Relaxed structures from a DFT study of WCl5 adsorbed on Mo(110), with half a layer of O in threefold hollows (2×1)

They can include metastable forms and reference structures, such as a clean host or a free molecule. Learned potentials proposed many of the starting structures, and made any amorphous part.

A slab (Cl5Mo64O8W, net moment 1.8 μB), relaxed in r2SCAN+rVV10 with the first 32 atoms held:
78
Lattice="10.8912 0 0 -3.6304 10.2683 0 0 0 29" pbc="T T F"
Mo 0.908 1.284 5
Mo 3.63 1.284 5
Mo 6.353 1.284 5
Mo 9.076 1.284 5
Mo 0 3.851 5
Mo 2.723 3.851 5
Mo 5.446 3.851 5
Mo 8.168 3.851 5
Mo -0.908 6.418 5
Mo 1.815 6.418 5
Mo 4.538 6.418 5
Mo 7.261 6.418 5
Mo -1.815 8.985 5
Mo 0.908 8.985 5
Mo 3.63 8.985 5
Mo 6.353 8.985 5
Mo 0 0 7.223
Mo 2.723 0 7.223
Mo 5.446 0 7.223
Mo 8.168 0 7.223
Mo -0.908 2.567 7.223
Mo 1.815 2.567 7.223
Mo 4.538 2.567 7.223
Mo 7.261 2.567 7.223
Mo -1.815 5.134 7.223
Mo 0.908 5.134 7.223
Mo 3.63 5.134 7.223
Mo 6.353 5.134 7.223
Mo -2.723 7.701 7.223
Mo 0 7.701 7.223
Mo 2.723 7.701 7.223
Mo 5.446 7.701 7.223
Mo 3.613 1.302 9.449
Mo 9.066 1.299 9.404
Mo 8.153 3.864 9.41
Mo 1.802 6.437 9.43
Mo 7.24 6.441 9.419
Mo 0.898 8.999 9.43
Mo 6.334 8.996 9.425
Mo 0.902 1.283 9.477
Mo 6.338 1.301 9.482
Mo 0.004 3.85 9.469
Mo 2.719 3.853 9.464
Mo 5.427 3.87 9.493
Mo -0.913 6.428 9.469
Mo 4.519 6.429 9.511
Mo -1.821 8.994 9.483
Mo 3.63 9.001 9.467
Mo 5.337 0.065 11.63
Mo 10.785 0.089 11.621
Mo 9.878 2.64 11.605
Mo 3.506 5.199 11.648
Mo 8.95 5.226 11.601
Mo 8.044 7.775 11.644
Mo 7.303 2.523 11.659
Mo 1.819 2.555 11.726
Mo 4.454 2.585 11.73
Mo 0.879 5.112 11.671
Mo 6.399 5.096 11.662
Mo -0.018 7.694 11.666
Mo 5.461 7.667 11.699
Mo 2.595 7.768 11.665
Mo -0.902 10.242 11.696
Mo 4.559 10.219 11.672
O 1.289 0.888 12.817
O 6.77 0.905 12.784
O 0.356 3.477 12.805
O 5.978 3.484 12.79
O -0.547 6.066 12.777
O -1.434 8.62 12.805
O 4.084 8.647 12.812
O 5.052 5.951 12.996
Cl 2.342 6.307 13.767
Cl 3.42 3.083 13.961
W 4.571 5.375 14.855
Cl 5.368 7.416 15.508
Cl 6.351 4.267 15.65
Cl 3.142 5.114 16.596

A slab (Cl5Mo64O8W, net moment 1.9 μB), relaxed in r2SCAN+rVV10 with the first 32 atoms held:
78
Lattice="10.8912 0 0 -3.6304 10.2683 0 0 0 29" pbc="T T F"
Mo 0.908 1.284 5
Mo 3.63 1.284 5
Mo 6.353 1.284 5
Mo 9.076 1.284 5
Mo 0 3.851 5
Mo 2.723 3.851 5
Mo 5.446 3.851 5
Mo 8.168 3.851 5
Mo -0.908 6.418 5
Mo 1.815 6.418 5
Mo 4.538 6.418 5
Mo 7.261 6.418 5
Mo -1.815 8.985 5
Mo 0.908 8.985 5
Mo 3.63 8.985 5
Mo 6.353 8.985 5
Mo 0 0 7.223
Mo 2.723 0 7.223
Mo 5.446 0 7.223
Mo 8.168 0 7.223
Mo -0.908 2.567 7.223
Mo 1.815 2.567 7.223
Mo 4.538 2.567 7.223
Mo 7.261 2.567 7.223
Mo -1.815 5.134 7.223
Mo 0.908 5.134 7.223
Mo 3.63 5.134 7.223
Mo 6.353 5.134 7.223
Mo -2.723 7.701 7.223
Mo 0 7.701 7.223
Mo 2.723 7.701 7.223
Mo 5.446 7.701 7.223
Mo 3.621 1.307 9.444
Mo 9.063 1.301 9.415
Mo 2.701 3.862 9.424
Mo 8.148 3.862 9.424
Mo 1.805 6.435 9.43
Mo 7.244 6.44 9.423
Mo 0.913 9.004 9.438
Mo 6.358 8.983 9.42
Mo 0.905 1.289 9.472
Mo 6.338 1.3 9.501
Mo -0.014 3.864 9.486
Mo 5.44 3.869 9.474
Mo -0.927 6.434 9.48
Mo 4.517 6.437 9.481
Mo -1.824 8.985 9.459
Mo 3.628 8.996 9.49
Mo 10.806 0.052 11.596
Mo 9.857 2.635 11.628
Mo 3.487 5.172 11.623
Mo 8.927 5.182 11.611
Mo -0.002 7.703 11.579
Mo 2.737 0.027 11.688
Mo 5.409 0.048 11.665
Mo 7.275 2.529 11.681
Mo 1.771 2.567 11.672
Mo 4.381 2.651 11.684
Mo 0.908 5.118 11.69
Mo 6.343 5.075 11.66
Mo 5.436 7.644 11.665
Mo 7.979 7.706 11.73
Mo 4.591 10.222 11.659
Mo 2.576 7.771 11.774
O 1.269 0.932 12.782
O 6.893 0.907 12.809
O 0.356 3.506 12.804
O 5.885 3.49 12.813
O 4.891 6.009 12.783
O 4.142 8.632 12.834
O -0.519 6.088 12.887
O -1.286 8.605 12.902
Cl 4.159 0.968 13.617
Cl 7.745 6.919 14.213
Cl 1.629 7.871 14.202
W -0.756 7.389 14.484
Cl -0.376 5.668 15.918
Cl -1.068 9.085 15.964

A slab (Cl5Mo64O8W, net moment 1 μB), relaxed in r2SCAN+rVV10 with the first 32 atoms held:
78
Lattice="10.8912 0 0 -3.6304 10.2683 0 0 0 29" pbc="T T F"
Mo 0.908 1.284 5
Mo 3.63 1.284 5
Mo 6.353 1.284 5
Mo 9.076 1.284 5
Mo 0 3.851 5
Mo 2.723 3.851 5
Mo 5.446 3.851 5
Mo 8.168 3.851 5
Mo -0.908 6.418 5
Mo 1.815 6.418 5
Mo 4.538 6.418 5
Mo 7.261 6.418 5
Mo -1.815 8.985 5
Mo 0.908 8.985 5
Mo 3.63 8.985 5
Mo 6.353 8.985 5
Mo 0 0 7.223
Mo 2.723 0 7.223
Mo 5.446 0 7.223
Mo 8.168 0 7.223
Mo -0.908 2.567 7.223
Mo 1.815 2.567 7.223
Mo 4.538 2.567 7.223
Mo 7.261 2.567 7.223
Mo -1.815 5.134 7.223
Mo 0.908 5.134 7.223
Mo 3.63 5.134 7.223
Mo 6.353 5.134 7.223
Mo -2.723 7.701 7.223
Mo 0 7.701 7.223
Mo 2.723 7.701 7.223
Mo 5.446 7.701 7.223
Mo 3.604 1.295 9.426
Mo 9.061 1.301 9.43
Mo 2.709 3.864 9.426
Mo 8.167 3.853 9.44
Mo 1.823 6.441 9.433
Mo 7.251 6.423 9.421
Mo 0.887 8.998 9.425
Mo 6.339 9.006 9.419
Mo 0.888 1.308 9.497
Mo 6.345 1.284 9.478
Mo 5.433 3.845 9.469
Mo -0.016 3.867 9.477
Mo -0.904 6.436 9.474
Mo 4.534 6.428 9.489
Mo -1.834 8.998 9.48
Mo 3.63 9.003 9.474
Mo 5.328 0.023 11.633
Mo 10.775 0.081 11.633
Mo 4.396 2.672 11.617
Mo 0.957 5.176 11.633
Mo 8.047 7.78 11.618
Mo 7.242 2.499 11.693
Mo 1.82 2.558 11.7
Mo 9.831 2.587 11.71
Mo 6.381 5.093 11.669
Mo 3.587 5.163 11.685
Mo 8.983 5.176 11.667
Mo -0.05 7.691 11.655
Mo 5.456 7.676 11.658
Mo 2.571 7.807 11.679
Mo 4.542 10.216 11.666
Mo -0.902 10.252 11.7
O 1.295 0.932 12.809
O 6.697 0.852 12.794
O 5.817 3.426 12.802
O 5.048 6.061 12.792
O -1.414 8.635 12.806
O 4.096 8.631 12.814
O 0.409 3.561 12.857
O -0.403 5.997 12.955
Cl 2.402 6.097 13.642
Cl 7.813 5.643 13.843
Cl 8.905 2.513 14.168
W -0.788 4.594 14.315
Cl 0.786 3.547 15.621
Cl -0.956 6.107 16.017

A slab (Cl5Mo64O8W, net moment 1 μB), relaxed in r2SCAN+rVV10 with the first 32 atoms held:
78
Lattice="10.8912 0 0 -3.6304 10.2683 0 0 0 29" pbc="T T F"
Mo 0.908 1.284 5
Mo 3.63 1.284 5
Mo 6.353 1.284 5
Mo 9.076 1.284 5
Mo 0 3.851 5
Mo 2.723 3.851 5
Mo 5.446 3.851 5
Mo 8.168 3.851 5
Mo -0.908 6.418 5
Mo 1.815 6.418 5
Mo 4.538 6.418 5
Mo 7.261 6.418 5
Mo -1.815 8.985 5
Mo 0.908 8.985 5
Mo 3.63 8.985 5
Mo 6.353 8.985 5
Mo 0 0 7.223
Mo 2.723 0 7.223
Mo 5.446 0 7.223
Mo 8.168 0 7.223
Mo -0.908 2.567 7.223
Mo 1.815 2.567 7.223
Mo 4.538 2.567 7.223
Mo 7.261 2.567 7.223
Mo -1.815 5.134 7.223
Mo 0.908 5.134 7.223
Mo 3.63 5.134 7.223
Mo 6.353 5.134 7.223
Mo -2.723 7.701 7.223
Mo 0 7.701 7.223
Mo 2.723 7.701 7.223
Mo 5.446 7.701 7.223
Mo 3.627 1.295 9.441
Mo 9.068 1.297 9.417
Mo 2.718 3.849 9.418
Mo 8.16 3.88 9.425
Mo 1.799 6.429 9.412
Mo 0.895 9.005 9.442
Mo 6.327 8.986 9.416
Mo 0.899 1.279 9.466
Mo 6.339 1.309 9.488
Mo -0.005 3.858 9.477
Mo 5.438 3.853 9.469
Mo -0.923 6.437 9.502
Mo 4.527 6.422 9.476
Mo 7.252 6.434 9.456
Mo -1.82 8.997 9.474
Mo 3.606 9.007 9.489
Mo 10.755 0.033 11.617
Mo 7.319 2.59 11.617
Mo 9.877 2.688 11.627
Mo 3.53 5.207 11.599
Mo 2.595 7.775 11.617
Mo 1.826 2.515 11.686
Mo 4.416 2.58 11.693
Mo 0.946 5.096 11.654
Mo 6.341 5.145 11.701
Mo 9.028 5.162 11.692
Mo 0.009 7.657 11.671
Mo 5.402 7.698 11.675
Mo 8.004 7.786 11.687
Mo -0.952 10.201 11.661
Mo 4.561 10.257 11.683
Mo 5.276 0.039 11.761
O 1.236 0.855 12.789
O 6.824 0.983 12.844
O 0.424 3.48 12.798
O -0.379 6.04 12.813
O 4.895 6.075 12.795
O -1.381 8.61 12.814
O 4.002 8.642 12.8
O 5.987 3.44 12.974
Cl 7.781 6.06 13.632
Cl 3.352 2.912 13.929
W 5.701 2.01 14.303
Cl 1.131 10.082 14.317
Cl 7.887 2.319 15.036
Cl 5.091 2.421 16.464

A slab (Cl5Mo64O8W, net moment 1.5 μB), relaxed in rev-vdW-DF2 with the first 32 atoms held:
78
Lattice="10.9054 0 0 -3.6351 10.2817 0 0 0 29.0377" pbc="T T F"
Mo 0.909 1.286 5.007
Mo 3.635 1.286 5.007
Mo 6.361 1.286 5.007
Mo 9.088 1.286 5.007
Mo 0 3.856 5.007
Mo 2.727 3.856 5.007
Mo 5.453 3.856 5.007
Mo 8.179 3.856 5.007
Mo -0.909 6.426 5.007
Mo 1.817 6.426 5.007
Mo 4.544 6.426 5.007
Mo 7.27 6.426 5.007
Mo -1.817 8.997 5.007
Mo 0.909 8.997 5.007
Mo 3.635 8.997 5.007
Mo 6.361 8.997 5.007
Mo 0 0 7.232
Mo 2.727 0 7.232
Mo 5.453 0 7.232
Mo 8.179 0 7.232
Mo -0.909 2.57 7.232
Mo 1.817 2.57 7.232
Mo 4.544 2.57 7.232
Mo 7.27 2.57 7.232
Mo -1.817 5.141 7.232
Mo 0.909 5.141 7.232
Mo 3.635 5.141 7.232
Mo 6.361 5.141 7.232
Mo -2.727 7.711 7.232
Mo 0 7.711 7.232
Mo 2.727 7.711 7.232
Mo 5.453 7.711 7.232
Mo 9.068 1.305 9.409
Mo 8.15 3.873 9.432
Mo 7.253 6.446 9.433
Mo 6.366 9.009 9.422
Mo 0.897 1.281 9.466
Mo 3.617 1.307 9.457
Mo 6.34 1.302 9.496
Mo -0.002 3.859 9.483
Mo 2.713 3.855 9.465
Mo 5.426 3.874 9.524
Mo -0.933 6.449 9.493
Mo 1.81 6.445 9.454
Mo 4.524 6.441 9.492
Mo -1.816 9.004 9.501
Mo 0.912 9.005 9.45
Mo 3.628 9.002 9.488
Mo 5.369 0.073 11.644
Mo 10.82 0.135 11.595
Mo 9.878 2.643 11.625
Mo 8.918 5.248 11.627
Mo 5.455 7.698 11.581
Mo 7.295 2.547 11.684
Mo 1.797 2.558 11.733
Mo 4.48 2.578 11.723
Mo 0.846 5.112 11.669
Mo 6.348 5.121 11.7
Mo 3.438 5.153 11.686
Mo -0.011 7.686 11.683
Mo -0.898 10.259 11.696
Mo 4.573 10.279 11.651
Mo 2.548 7.705 11.769
Mo 8.033 7.77 11.78
O 1.319 0.881 12.845
O 6.819 0.907 12.82
O 0.314 3.493 12.818
O 5.973 3.497 12.849
O -0.541 6.052 12.818
O 4.963 6.127 12.938
O -1.327 8.655 12.855
O 4.221 8.672 12.931
Cl 3.221 3.439 13.667
Cl 7.084 7.97 14.211
Cl 2.323 7.062 14.276
W 4.729 7.463 14.486
Cl 5.055 5.782 15.988
Cl 4.464 9.194 15.951

A slab (Cl5Mo64O8W, net moment 1.1 μB), relaxed in vdW-DF2 with the first 32 atoms held:
78
Lattice="11.1831 0 0 -3.7277 10.5435 0 0 0 29.7772" pbc="T T F"
Mo 0.932 1.318 5.134
Mo 3.727 1.318 5.134
Mo 6.523 1.318 5.134
Mo 9.319 1.318 5.134
Mo 0 3.954 5.134
Mo 2.796 3.954 5.134
Mo 5.592 3.954 5.134
Mo 8.387 3.954 5.134
Mo -0.932 6.59 5.134
Mo 1.864 6.59 5.134
Mo 4.66 6.59 5.134
Mo 7.456 6.59 5.134
Mo -1.864 9.226 5.134
Mo 0.932 9.226 5.134
Mo 3.727 9.226 5.134
Mo 6.523 9.226 5.134
Mo 0 0 7.417
Mo 2.796 0 7.417
Mo 5.592 0 7.417
Mo 8.387 0 7.417
Mo -0.932 2.636 7.417
Mo 1.864 2.636 7.417
Mo 4.66 2.636 7.417
Mo 7.456 2.636 7.417
Mo -1.864 5.272 7.417
Mo 0.932 5.272 7.417
Mo 3.727 5.272 7.417
Mo 6.523 5.272 7.417
Mo -2.796 7.907 7.417
Mo 0 7.907 7.417
Mo 2.796 7.907 7.417
Mo 5.592 7.907 7.417
Mo 0.918 1.311 9.717
Mo 3.702 1.334 9.707
Mo 6.502 1.348 9.745
Mo 9.293 1.345 9.656
Mo 2.797 3.927 9.713
Mo 0.011 3.953 9.73
Mo 5.585 3.964 9.746
Mo 8.351 3.984 9.686
Mo -0.924 6.598 9.723
Mo 1.854 6.612 9.667
Mo 7.434 6.617 9.661
Mo -1.857 9.229 9.733
Mo 0.943 9.23 9.702
Mo 3.725 9.233 9.734
Mo 6.505 9.246 9.664
Mo 4.66 6.597 9.755
Mo 5.461 0.087 11.934
Mo 11.059 0.138 11.901
Mo 10.116 2.702 11.92
Mo 3.561 5.31 11.854
Mo 9.154 5.396 11.914
Mo 5.641 7.907 11.94
Mo 8.298 8.012 11.914
Mo 7.473 2.637 11.998
Mo 0.923 5.199 11.968
Mo 0.058 7.853 11.995
Mo 2.716 7.872 12.033
Mo -0.909 10.477 12.002
Mo 4.685 10.533 11.972
Mo 1.898 2.573 12.084
Mo 4.567 2.633 12.094
Mo 6.586 5.297 12.058
O 1.302 0.82 13.146
O 6.961 0.949 13.114
O 0.341 3.54 13.116
O -0.51 6.168 13.099
O -1.427 8.8 13.121
O 4.226 8.898 13.107
O 6.089 3.655 13.187
O 5.892 6.593 13.714
Cl 3.335 2.803 14.264
Cl 2.975 6.31 14.353
W 5.39 6.733 15.479
Cl 7.561 7.186 16.198
Cl 4.437 8.581 16.442
Cl 5.106 4.832 16.711

A slab (Cl5Mo64O8W), relaxed in rev-vdW-DF2 with the first 32 atoms held:
78
Lattice="10.9054 0 0 -3.6351 10.2817 0 0 0 29.0377" pbc="T T F"
Mo 0.909 1.286 5.007
Mo 3.635 1.286 5.007
Mo 6.361 1.286 5.007
Mo 9.088 1.286 5.007
Mo 0 3.856 5.007
Mo 2.727 3.856 5.007
Mo 5.453 3.856 5.007
Mo 8.179 3.856 5.007
Mo -0.909 6.426 5.007
Mo 1.817 6.426 5.007
Mo 4.544 6.426 5.007
Mo 7.27 6.426 5.007
Mo -1.817 8.997 5.007
Mo 0.909 8.997 5.007
Mo 3.635 8.997 5.007
Mo 6.361 8.997 5.007
Mo 0 0 7.232
Mo 2.727 0 7.232
Mo 5.453 0 7.232
Mo 8.179 0 7.232
Mo -0.909 2.57 7.232
Mo 1.817 2.57 7.232
Mo 4.544 2.57 7.232
Mo 7.27 2.57 7.232
Mo -1.817 5.141 7.232
Mo 0.909 5.141 7.232
Mo 3.635 5.141 7.232
Mo 6.361 5.141 7.232
Mo -2.727 7.711 7.232
Mo 0 7.711 7.232
Mo 2.727 7.711 7.232
Mo 5.453 7.711 7.232
Mo 9.074 1.304 9.434
Mo 2.722 3.855 9.425
Mo 8.167 3.882 9.442
Mo 1.799 6.438 9.422
Mo 6.339 9.003 9.426
Mo 0.902 1.284 9.481
Mo 3.636 1.297 9.451
Mo 6.344 1.308 9.512
Mo -0.011 3.866 9.492
Mo 5.446 3.854 9.483
Mo -0.925 6.443 9.513
Mo 4.534 6.431 9.481
Mo 7.263 6.442 9.461
Mo -1.823 9.007 9.481
Mo 0.895 9.017 9.454
Mo 3.61 9.018 9.498
Mo 10.763 0.037 11.636
Mo 7.318 2.594 11.65
Mo 3.535 5.215 11.603
Mo 2.598 7.791 11.634
Mo 1.811 2.513 11.674
Mo 4.4 2.584 11.727
Mo 9.88 2.695 11.654
Mo 0.952 5.104 11.666
Mo 6.351 5.176 11.701
Mo 9.042 5.18 11.703
Mo -0.001 7.667 11.684
Mo 5.405 7.711 11.676
Mo 8.018 7.8 11.703
Mo -0.963 10.216 11.668
Mo 4.568 10.264 11.69
Mo 5.269 0.015 11.777
O 1.249 0.867 12.813
O 0.441 3.479 12.822
O -0.37 6.044 12.841
O 4.904 6.086 12.809
O -1.379 8.626 12.843
O 4.026 8.644 12.825
O 6.865 0.93 12.914
O 5.972 3.512 12.996
Cl 7.798 6.091 13.649
Cl 3.477 2.863 14.05
W 5.798 2.015 14.236
Cl 1.155 10.098 14.299
Cl 7.998 2.553 14.878
Cl 5.31 2.191 16.473

A slab (Cl5Mo64O8W, net moment 0.3 μB), relaxed in vdW-DF2 with the first 32 atoms held:
78
Lattice="11.1831 0 0 -3.7277 10.5435 0 0 0 29.7772" pbc="T T F"
Mo 0.932 1.318 5.134
Mo 3.727 1.318 5.134
Mo 6.523 1.318 5.134
Mo 9.319 1.318 5.134
Mo 0 3.954 5.134
Mo 2.796 3.954 5.134
Mo 5.592 3.954 5.134
Mo 8.387 3.954 5.134
Mo -0.932 6.59 5.134
Mo 1.864 6.59 5.134
Mo 4.66 6.59 5.134
Mo 7.456 6.59 5.134
Mo -1.864 9.226 5.134
Mo 0.932 9.226 5.134
Mo 3.727 9.226 5.134
Mo 6.523 9.226 5.134
Mo 0 0 7.417
Mo 2.796 0 7.417
Mo 5.592 0 7.417
Mo 8.387 0 7.417
Mo -0.932 2.636 7.417
Mo 1.864 2.636 7.417
Mo 4.66 2.636 7.417
Mo 7.456 2.636 7.417
Mo -1.864 5.272 7.417
Mo 0.932 5.272 7.417
Mo 3.727 5.272 7.417
Mo 6.523 5.272 7.417
Mo -2.796 7.907 7.417
Mo 0 7.907 7.417
Mo 2.796 7.907 7.417
Mo 5.592 7.907 7.417
Mo 0.928 1.318 9.724
Mo 3.72 1.345 9.682
Mo 6.506 1.341 9.744
Mo 9.311 1.333 9.681
Mo -0.006 3.968 9.732
Mo 2.796 3.955 9.674
Mo 5.586 3.953 9.741
Mo 8.373 3.981 9.677
Mo 1.849 6.606 9.665
Mo 4.655 6.595 9.728
Mo 7.452 6.608 9.719
Mo -1.866 9.24 9.732
Mo 0.91 9.24 9.674
Mo 3.716 9.24 9.741
Mo 6.495 9.233 9.669
Mo -0.947 6.606 9.76
Mo 11.033 0.014 11.939
Mo 5.443 0.097 11.948
Mo 7.516 2.637 11.93
Mo 10.11 2.791 11.948
Mo 3.618 5.359 11.904
Mo 2.646 8.004 11.938
Mo 1.877 2.571 11.982
Mo 0.994 5.231 11.964
Mo 6.524 5.273 12.016
Mo 9.262 5.288 12.013
Mo 0.04 7.871 11.995
Mo 5.556 7.905 11.99
Mo 8.199 8.023 12.01
Mo -0.936 10.48 11.974
Mo 4.689 10.534 12.026
Mo 4.49 2.64 12.051
O 1.265 0.871 13.095
O 0.457 3.56 13.116
O -0.377 6.203 13.128
O 5.039 6.232 13.112
O -1.395 8.855 13.135
O 4.103 8.872 13.13
O 6.9 0.975 13.193
O 6.206 3.537 13.367
Cl 8.02 6.224 14.05
Cl 3.511 2.932 14.415
W 6.051 2.214 14.82
Cl 8.337 2.155 15.408
Cl 5.269 0.206 15.683
Cl 5.712 3.641 16.629
